Relaxed surfaces of La2Pt5B2 (P4/mmm)

Miller indices refer to the conventional cell with roughly a = 4.0 Å, c = 9.1 Å. A slab's termination, or an adsorbate's site, needn't be the most stable one. Unless it was free, the lattice is the bulk crystal's, which may come from another functional.

A (001) slab (4 B, 4 La and 10 Pt atoms), relaxed in LDA with the first 8 atoms held:
18
Lattice="3.9497 0 0 0 3.9497 0 0 0 32.5064" pbc="T T F"
La 1.975 1.975 12.654
B 0 0 14.221
Pt 1.975 0 15.019
Pt 0 1.975 15.019
La 0 0 17.487
Pt 1.975 1.975 17.487
Pt 1.975 0 19.955
Pt 0 1.975 19.955
La 0 0 7.624
Pt 1.975 1.975 8.147
Pt 1.975 0 10.261
Pt 0 1.975 10.261
B 0 0 11.052
B 0 0 20.779
La 1.975 1.975 22.355
B 0 0 23.924
Pt 1.975 0 24.613
Pt 0 1.975 24.613

A (116) slab (16 B, 16 La and 40 Pt atoms), relaxed in LDA with the first 36 atoms held:
72
Lattice="5.5857 0 0 0 19.3457 0 0 0 28.1623" pbc="T T F"
B 2.793 3.195 11.931
Pt 1.396 4.803 11.924
Pt 4.189 4.803 11.924
Pt 0 9.665 11.969
La 2.793 9.665 11.969
Pt 1.396 14.527 12.013
Pt 4.189 14.527 12.013
B 2.793 16.136 12.007
La 2.793 19.338 11.969
B 0 0.775 13.326
Pt 1.396 2.384 13.32
Pt 4.189 2.384 13.32
La 0 7.246 13.364
Pt 2.793 7.246 13.364
Pt 1.396 12.108 13.408
Pt 4.189 12.108 13.408
B 0 13.717 13.402
La 0 16.919 13.364
B 2.793 17.702 14.722
Pt 1.396 19.311 14.716
Pt 4.189 19.311 14.716
Pt 0 4.827 14.76
La 2.793 4.827 14.76
Pt 1.396 9.689 14.804
Pt 4.189 9.689 14.804
B 2.793 11.297 14.798
La 2.793 14.5 14.76
B 0 15.283 16.117
Pt 1.396 16.891 16.111
Pt 4.189 16.891 16.111
La 0 2.408 16.155
Pt 2.793 2.408 16.155
Pt 1.396 7.27 16.2
Pt 4.189 7.27 16.2
B 0 8.878 16.194
La 0 12.081 16.155
Pt 1.339 2.911 8.285
Pt 4.247 2.911 8.285
B 2.793 1.505 8.796
B 0 4.428 8.902
La 2.793 5.292 9.181
Pt 1.413 0.047 9.307
Pt 4.173 0.047 9.307
B 0 5.519 10.258
La 0 12.174 10.467
La 0 2.252 10.712
Pt 1.392 16.986 10.702
Pt 4.194 16.986 10.702
B 0 18.569 10.68
Pt 1.333 7.219 10.835
Pt 4.253 7.219 10.835
Pt 2.793 12.382 10.925
Pt 1.459 4.837 17.282
Pt 4.126 4.837 17.282
Pt 0 19.07 17.28
La 2.793 9.754 17.428
Pt 1.408 14.454 17.488
Pt 4.178 14.454 17.488
B 2.793 12.808 17.58
La 2.793 0.033 17.779
B 2.793 6.536 17.862
Pt 2.793 16.649 18.664
La 0 6.74 18.931
Pt 1.363 11.974 18.934
Pt 4.222 11.974 18.934
B 2.793 7.592 19.241
La 0 16.871 19.158
B 0 10.436 19.328
Pt 1.466 9.09 19.895
Pt 4.12 9.09 19.895
Pt 0 14.175 19.995
La 2.793 14.343 20.399
